Relaxed point defects in Nb8Ni2PdSb4 (I-42m)

Each is one defect in a periodic cell, named by the atoms that it adds and removes. Nearby atoms may have rearranged, and its site needn't be the most stable one. Unless it was free, the lattice is the bulk crystal's, which may come from another functional.

One interstitial Ar atom (ArNb40Ni10Pd5Sb20), relaxed in r2SCAN with the lattice free:
76
Lattice="0.0538 -10.6521 0.0176 5.3046 5.2786 12.2038 -0.0998 21.2631 24.3866" pbc="T T T"
Ni 0.037 -5.351 0.036
Ni 0.03 -5.349 2.476
Nb 0.866 -3.16 3.719
Ni 0.035 -5.343 4.912
Nb 0.841 3.113 6.067
Nb 2.237 -4.504 6.178
Sb 1.631 -1.646 6.233
Ni -0.003 5.328 7.308
Sb 1.665 1.58 8.47
Nb 2.168 4.429 8.514
Nb 0.89 -3.192 8.564
Nb 3.181 -0.905 8.559
Sb 3.78 -3.795 8.691
Ni -0.002 5.334 9.773
Nb 0.766 3.147 10.949
Sb 3.659 3.605 10.888
Sb 1.941 -1.945 10.977
Nb 3.193 0.727 10.984
Nb 2.247 5.992 11.045
Nb 4.648 -2.325 11.06
Ar 0.035 -0.132 11.602
Ni -0.006 5.287 12.229
Sb 1.691 1.642 13.405
Nb 4.5 2.124 13.429
Nb 2.185 4.443 13.423
Nb 3.169 -0.904 13.487
Nb 0.82 7.457 13.477
Sb 3.695 6.872 13.559
Ni -0.011 5.291 14.669
Pd -0.036 10.627 14.705
Sb 3.716 3.664 15.772
Nb 3.158 0.787 15.872
Nb 0.84 3.106 15.871
Nb 2.168 6.122 15.911
Nb 4.442 8.401 15.907
Sb 1.583 8.981 15.976
Ni -0.018 5.274 17.106
Pd 5.305 5.262 17.135
Sb 1.561 12.218 18.181
Nb 4.478 2.129 18.284
Nb 2.177 4.423 18.277
Nb 3.092 9.762 18.35
Sb 3.667 6.901 18.413
Nb 0.808 7.473 18.356
Pd -0.019 10.595 19.52
Nb 2.049 6.121 20.749
Nb 4.446 8.524 20.742
Nb 3.094 11.442 20.702
Nb 0.809 13.743 20.708
Sb 3.66 14.261 20.669
Sb 1.566 9.001 20.885
Pd 4.704 5.886 21.421
Sb 1.631 12.255 23.081
Nb 2.081 15.144 23.15
Nb 3.067 9.866 23.228
Nb 4.506 12.723 23.183
Nb 0.642 18.146 23.213
Sb 3.412 7.153 23.328
Pd -0.023 10.594 24.387
Nb 3.097 11.397 25.627
Nb 0.772 13.715 25.623
Sb 3.569 14.201 25.64
Nb 4.471 8.4 25.708
Nb 2.101 16.734 25.696
Sb 1.526 19.622 25.751
Sb 1.55 12.179 27.968
Nb 4.43 12.734 28.077
Nb 2.104 15.058 28.077
Nb 3.048 20.378 28.101
Sb 3.626 17.52 28.182
Sb 3.654 14.286 30.399
Nb 3.038 22.074 30.46
Nb 4.392 19.009 30.559
Ni 5.214 21.195 31.705
Nb 4.379 23.401 32.896
Ni 5.212 21.187 34.168
